Relaxed structures from a DFT study of the etch step *AlBr2 + *Br → AlBr3(g) (the Al is an adatom, and takes Br from the terrace) on Al(111) with 0.9 Br per nm² on its terrace

They can include metastable forms and reference structures, such as a clean host or a free molecule. Learned potentials proposed many of the starting structures, and made any amorphous part.

A slab (Al65Br3), relaxed in r2SCAN+rVV10 with the first 32 atoms held:
68
Lattice="11.281 0 0 -5.6405 9.7696 0 0 0 25" pbc="T T F"
Al 0 1.628 6
Al 2.82 1.628 6
Al 5.641 1.628 6
Al 8.461 1.628 6
Al -1.41 4.071 6
Al 1.41 4.071 6
Al 4.23 4.071 6
Al 7.051 4.071 6
Al -2.82 6.513 6
Al 0 6.513 6
Al 2.82 6.513 6
Al 5.641 6.513 6
Al -4.23 8.956 6
Al -1.41 8.956 6
Al 1.41 8.956 6
Al 4.23 8.956 6
Al 1.41 0.814 8.303
Al 4.23 0.814 8.303
Al 7.051 0.814 8.303
Al 9.871 0.814 8.303
Al 0 3.257 8.303
Al 2.82 3.257 8.303
Al 5.64 3.257 8.303
Al 8.461 3.257 8.303
Al -1.41 5.699 8.303
Al 1.41 5.699 8.303
Al 4.23 5.699 8.303
Al 7.051 5.699 8.303
Al -2.82 8.141 8.303
Al 0 8.141 8.303
Al 2.82 8.141 8.303
Al 5.641 8.141 8.303
Al 0.026 0.009 10.63
Al -1.397 2.436 10.57
Al 1.393 2.422 10.569
Al 7.05 2.448 10.567
Al 4.231 2.464 10.555
Al 0.005 4.884 10.601
Al 2.824 4.879 10.645
Al 5.621 4.882 10.579
Al 8.455 4.888 10.584
Al -4.22 7.337 10.578
Al -1.405 7.318 10.595
Al 1.404 7.31 10.595
Al 4.228 7.33 10.561
Al -2.831 9.749 10.574
Al -0.011 9.768 10.581
Al 2.814 9.765 10.554
Al 2.877 1.63 12.782
Al 4.194 8.96 12.82
Al 5.655 1.64 12.859
Al 8.456 1.622 12.87
Al 1.358 3.977 12.886
Al -1.425 4.053 12.903
Al 7.052 4.076 12.867
Al -2.818 6.513 12.91
Al -0.014 6.51 12.921
Al 5.658 6.538 12.86
Al 2.842 6.588 12.911
Al -1.414 8.956 12.891
Al 1.384 8.966 12.89
Al -0.038 1.599 12.992
Al 4.249 4.084 13.05
Al -4.222 8.939 13.01
Al 2.127 5.246 15.044
Br 0.834 0.447 15.229
Br 4.112 4.107 15.787
Br 0.855 5.911 16.804

A slab (Al65Br3), relaxed in r2SCAN+rVV10 with the first 32 atoms held:
68
Lattice="11.281 0 0 -5.6405 9.7696 0 0 0 25" pbc="T T F"
Al 0 1.628 6
Al 2.82 1.628 6
Al 5.641 1.628 6
Al 8.461 1.628 6
Al -1.41 4.071 6
Al 1.41 4.071 6
Al 4.23 4.071 6
Al 7.051 4.071 6
Al -2.82 6.513 6
Al 0 6.513 6
Al 2.82 6.513 6
Al 5.641 6.513 6
Al -4.23 8.956 6
Al -1.41 8.956 6
Al 1.41 8.956 6
Al 4.23 8.956 6
Al 1.41 0.814 8.303
Al 4.23 0.814 8.303
Al 7.051 0.814 8.303
Al 9.871 0.814 8.303
Al 0 3.257 8.303
Al 2.82 3.257 8.303
Al 5.64 3.257 8.303
Al 8.461 3.257 8.303
Al -1.41 5.699 8.303
Al 1.41 5.699 8.303
Al 4.23 5.699 8.303
Al 7.051 5.699 8.303
Al -2.82 8.141 8.303
Al 0 8.141 8.303
Al 2.82 8.141 8.303
Al 5.641 8.141 8.303
Al 0 0.003 10.576
Al 2.826 0.004 10.573
Al 5.639 0.005 10.579
Al 1.404 2.441 10.583
Al -1.409 2.463 10.565
Al 4.226 2.468 10.585
Al 7.049 2.463 10.565
Al -0.001 4.883 10.595
Al 2.828 4.886 10.65
Al 5.637 4.877 10.582
Al 8.458 4.864 10.643
Al -4.219 7.331 10.559
Al -1.399 7.328 10.566
Al 1.417 7.313 10.596
Al 4.236 7.33 10.579
Al 2.82 9.756 10.555
Al 8.454 1.573 12.789
Al -2.811 6.568 12.832
Al -0.028 1.609 12.88
Al 2.821 1.608 12.874
Al 5.644 1.638 12.867
Al 1.349 3.992 12.915
Al -0.017 6.518 12.898
Al 5.68 6.529 12.864
Al 2.864 6.588 12.912
Al -4.225 8.97 12.88
Al -1.398 8.972 12.887
Al 1.403 8.952 12.886
Al 4.248 8.963 12.882
Al -1.425 4.071 13.011
Al 7.045 4.078 12.994
Al 4.241 4.071 13.063
Al 2.159 5.262 15.06
Br 8.444 3.98 15.236
Br 4.128 4.141 15.84
Br 0.859 5.984 16.776

A slab (Al65Br3), relaxed in r2SCAN+rVV10 with the first 32 atoms held:
68
Lattice="11.281 0 0 -5.6405 9.7696 0 0 0 25" pbc="T T F"
Al 0 1.628 6
Al 2.82 1.628 6
Al 5.641 1.628 6
Al 8.461 1.628 6
Al -1.41 4.071 6
Al 1.41 4.071 6
Al 4.23 4.071 6
Al 7.051 4.071 6
Al -2.82 6.513 6
Al 0 6.513 6
Al 2.82 6.513 6
Al 5.641 6.513 6
Al -4.23 8.956 6
Al -1.41 8.956 6
Al 1.41 8.956 6
Al 4.23 8.956 6
Al 1.41 0.814 8.303
Al 4.23 0.814 8.303
Al 7.051 0.814 8.303
Al 9.871 0.814 8.303
Al 0 3.257 8.303
Al 2.82 3.257 8.303
Al 5.64 3.257 8.303
Al 8.461 3.257 8.303
Al -1.41 5.699 8.303
Al 1.41 5.699 8.303
Al 4.23 5.699 8.303
Al 7.051 5.699 8.303
Al -2.82 8.141 8.303
Al 0 8.141 8.303
Al 2.82 8.141 8.303
Al 5.641 8.141 8.303
Al 0.022 0.021 10.632
Al -1.397 2.437 10.57
Al 1.396 2.436 10.576
Al 4.241 2.437 10.56
Al 7.047 2.443 10.571
Al -2.82 4.883 10.575
Al 0.001 4.883 10.583
Al 2.82 4.886 10.633
Al 5.633 4.899 10.597
Al -1.425 7.33 10.587
Al 1.392 7.329 10.58
Al 4.227 7.308 10.585
Al 7.026 7.33 10.586
Al -2.84 9.752 10.571
Al -0.009 9.766 10.58
Al 2.811 9.76 10.556
Al 2.867 1.63 12.8
Al 4.188 8.947 12.822
Al 5.671 1.608 12.88
Al 8.471 1.621 12.863
Al 4.278 4.002 12.889
Al -1.4 4.068 12.893
Al 1.413 4.067 12.908
Al 7.075 4.063 12.867
Al -2.834 6.513 12.889
Al -0.043 6.519 12.898
Al 2.742 6.567 12.911
Al -1.432 8.955 12.889
Al 1.374 8.971 12.884
Al -0.008 1.648 13.01
Al 5.644 6.525 13.046
Al -4.243 8.958 12.982
Al 3.55 5.298 15.051
Br 0.778 0.558 15.227
Br 5.518 6.429 15.815
Br 2.316 4.504 16.784

A slab (Al65Br3), relaxed in r2SCAN+rVV10 with the first 32 atoms held:
68
Lattice="11.281 0 0 -5.6405 9.7696 0 0 0 22.5" pbc="T T F"
Al 0 1.628 6
Al 2.82 1.628 6
Al 5.641 1.628 6
Al 8.461 1.628 6
Al -1.41 4.071 6
Al 1.41 4.071 6
Al 4.23 4.071 6
Al 7.051 4.071 6
Al -2.82 6.513 6
Al 0 6.513 6
Al 2.82 6.513 6
Al 5.641 6.513 6
Al -4.23 8.956 6
Al -1.41 8.956 6
Al 1.41 8.956 6
Al 4.23 8.956 6
Al 1.41 0.814 8.303
Al 4.23 0.814 8.303
Al 7.051 0.814 8.303
Al 9.871 0.814 8.303
Al 0 3.257 8.303
Al 2.82 3.257 8.303
Al 5.64 3.257 8.303
Al 8.461 3.257 8.303
Al -1.41 5.699 8.303
Al 1.41 5.699 8.303
Al 4.23 5.699 8.303
Al 7.051 5.699 8.303
Al -2.82 8.141 8.303
Al 0 8.141 8.303
Al 2.82 8.141 8.303
Al 5.641 8.141 8.303
Al 0.026 0.009 10.631
Al -1.397 2.434 10.57
Al 1.393 2.422 10.569
Al 7.05 2.448 10.567
Al 4.232 2.463 10.553
Al 0.005 4.884 10.6
Al 2.824 4.88 10.643
Al 5.623 4.882 10.579
Al 8.455 4.888 10.584
Al -4.219 7.337 10.578
Al -1.406 7.319 10.595
Al 1.404 7.309 10.596
Al 4.229 7.33 10.562
Al -2.831 9.75 10.573
Al -0.011 9.767 10.581
Al 2.814 9.764 10.554
Al 2.879 1.632 12.782
Al 4.196 8.963 12.818
Al 5.658 1.638 12.859
Al 8.456 1.627 12.872
Al 1.357 3.979 12.888
Al -1.43 4.058 12.905
Al 7.048 4.081 12.866
Al -2.821 6.519 12.909
Al -0.015 6.514 12.922
Al 5.658 6.541 12.858
Al 2.845 6.587 12.914
Al -1.409 8.958 12.889
Al 1.39 8.965 12.888
Al -0.036 1.604 12.987
Al 4.248 4.084 13.045
Al -4.218 8.943 13.013
Al 2.134 5.245 15.047
Br 0.856 0.456 15.227
Br 4.113 4.103 15.796
Br 0.85 5.91 16.799

A slab (Al65Br3), relaxed in r2SCAN+rVV10 with the first 32 atoms held:
68
Lattice="11.281 0 0 -5.6405 9.7696 0 0 0 22.5" pbc="T T F"
Al 0 1.628 6
Al 2.82 1.628 6
Al 5.641 1.628 6
Al 8.461 1.628 6
Al -1.41 4.071 6
Al 1.41 4.071 6
Al 4.23 4.071 6
Al 7.051 4.071 6
Al -2.82 6.513 6
Al 0 6.513 6
Al 2.82 6.513 6
Al 5.641 6.513 6
Al -4.23 8.956 6
Al -1.41 8.956 6
Al 1.41 8.956 6
Al 4.23 8.956 6
Al 1.41 0.814 8.303
Al 4.23 0.814 8.303
Al 7.051 0.814 8.303
Al 9.871 0.814 8.303
Al 0 3.257 8.303
Al 2.82 3.257 8.303
Al 5.64 3.257 8.303
Al 8.461 3.257 8.303
Al -1.41 5.699 8.303
Al 1.41 5.699 8.303
Al 4.23 5.699 8.303
Al 7.051 5.699 8.303
Al -2.82 8.141 8.303
Al 0 8.141 8.303
Al 2.82 8.141 8.303
Al 5.641 8.141 8.303
Al -0.003 0.007 10.587
Al 5.642 0 10.581
Al 8.463 -0.001 10.585
Al -1.397 2.437 10.58
Al 1.391 2.426 10.577
Al 7.053 2.444 10.583
Al 4.231 2.46 10.571
Al -0.013 4.899 10.565
Al 2.846 4.881 10.585
Al 5.635 4.879 10.593
Al 8.451 4.887 10.583
Al -1.414 7.332 10.579
Al 1.411 7.326 10.566
Al 4.236 7.332 10.584
Al 7.049 7.323 10.58
Al -2.815 9.759 10.566
Al 2.832 1.605 12.819
Al 1.396 4.095 12.793
Al 5.649 1.623 12.878
Al 8.471 1.626 12.892
Al -1.426 4.077 12.869
Al 7.045 4.063 12.9
Al -2.824 6.512 12.898
Al -0.013 6.538 12.883
Al 2.827 6.534 12.872
Al 5.641 6.509 12.896
Al -4.224 8.939 12.875
Al -1.408 8.954 12.898
Al 1.412 8.957 12.896
Al 4.238 8.961 12.901
Al 0.008 1.619 13.032
Al 4.239 4.064 13.038
Al 1.515 3.921 15.344
Br 0.476 1.84 15.862
Br 3.835 3.832 15.872
Br 0.493 5.631 16.48

A slab (Al65Br3), relaxed in r2SCAN+rVV10 with the first 32 atoms held:
68
Lattice="11.281 0 0 -5.6405 9.7696 0 0 0 22.5" pbc="T T F"
Al 0 1.628 6
Al 2.82 1.628 6
Al 5.641 1.628 6
Al 8.461 1.628 6
Al -1.41 4.071 6
Al 1.41 4.071 6
Al 4.23 4.071 6
Al 7.051 4.071 6
Al -2.82 6.513 6
Al 0 6.513 6
Al 2.82 6.513 6
Al 5.641 6.513 6
Al -4.23 8.956 6
Al -1.41 8.956 6
Al 1.41 8.956 6
Al 4.23 8.956 6
Al 1.41 0.814 8.303
Al 4.23 0.814 8.303
Al 7.051 0.814 8.303
Al 9.871 0.814 8.303
Al 0 3.257 8.303
Al 2.82 3.257 8.303
Al 5.64 3.257 8.303
Al 8.461 3.257 8.303
Al -1.41 5.699 8.303
Al 1.41 5.699 8.303
Al 4.23 5.699 8.303
Al 7.051 5.699 8.303
Al -2.82 8.141 8.303
Al 0 8.141 8.303
Al 2.82 8.141 8.303
Al 5.641 8.141 8.303
Al 8.467 0.006 10.564
Al -1.399 2.449 10.574
Al 1.413 2.444 10.587
Al 7.059 2.445 10.563
Al 4.224 2.461 10.575
Al -2.823 4.891 10.582
Al 0.002 4.886 10.587
Al 2.829 4.89 10.637
Al 5.628 4.878 10.583
Al -1.416 7.328 10.579
Al 1.423 7.312 10.575
Al 4.218 7.32 10.584
Al 7.049 7.326 10.579
Al -5.637 9.764 10.582
Al -2.823 9.765 10.579
Al -0.007 9.765 10.566
Al 5.652 1.615 12.843
Al 1.404 8.972 12.844
Al -0.003 1.624 12.898
Al 2.816 1.601 12.859
Al 8.466 1.632 12.882
Al -1.415 4.07 12.897
Al 1.4 4.064 12.929
Al 7.067 4.065 12.868
Al -2.827 6.512 12.896
Al -0.025 6.523 12.858
Al 5.642 6.514 12.881
Al -4.235 8.95 12.896
Al -1.412 8.954 12.892
Al 4.233 8.973 12.869
Al 4.263 4.054 13.03
Al 2.821 6.549 13.034
Al 2.095 4.462 15.41
Br 4.307 3.633 15.78
Br 2.481 6.793 15.781
Br 0.616 3.605 16.91

A slab (Al65Br3), relaxed in r2SCAN+rVV10 with the first 32 atoms held:
68
Lattice="11.281 0 0 -5.6405 9.7696 0 0 0 22.5" pbc="T T F"
Al 0 1.628 6
Al 2.82 1.628 6
Al 5.641 1.628 6
Al 8.461 1.628 6
Al -1.41 4.071 6
Al 1.41 4.071 6
Al 4.23 4.071 6
Al 7.051 4.071 6
Al -2.82 6.513 6
Al 0 6.513 6
Al 2.82 6.513 6
Al 5.641 6.513 6
Al -4.23 8.956 6
Al -1.41 8.956 6
Al 1.41 8.956 6
Al 4.23 8.956 6
Al 1.41 0.814 8.303
Al 4.23 0.814 8.303
Al 7.051 0.814 8.303
Al 9.871 0.814 8.303
Al 0 3.257 8.303
Al 2.82 3.257 8.303
Al 5.64 3.257 8.303
Al 8.461 3.257 8.303
Al -1.41 5.699 8.303
Al 1.41 5.699 8.303
Al 4.23 5.699 8.303
Al 7.051 5.699 8.303
Al -2.82 8.141 8.303
Al 0 8.141 8.303
Al 2.82 8.141 8.303
Al 5.641 8.141 8.303
Al 5.637 0.003 10.577
Al 8.464 0.003 10.578
Al -1.4 2.443 10.573
Al 1.41 2.441 10.588
Al 4.22 2.443 10.573
Al 7.051 2.441 10.576
Al 0.009 4.9 10.615
Al 2.811 4.9 10.614
Al 5.643 4.881 10.561
Al 8.459 4.881 10.562
Al -4.23 7.333 10.565
Al -1.394 7.323 10.576
Al 1.41 7.31 10.593
Al 4.216 7.323 10.575
Al -5.638 9.765 10.584
Al -2.823 9.766 10.583
Al -2.843 6.51 12.843
Al 5.664 6.508 12.843
Al -0.005 1.616 12.899
Al 2.825 1.617 12.899
Al 5.642 1.625 12.888
Al 8.46 1.625 12.889
Al -1.434 4.053 12.858
Al 1.407 4.053 12.923
Al 4.251 4.051 12.858
Al 7.049 4.065 12.885
Al -4.23 8.955 12.895
Al -1.416 8.968 12.871
Al 1.411 8.954 12.877
Al 4.237 8.966 12.873
Al -0.035 6.534 13.027
Al 2.856 6.532 13.018
Al 1.411 4.85 15.401
Br 3.241 6.337 15.776
Br -0.414 6.352 15.767
Br 1.391 3.142 16.904
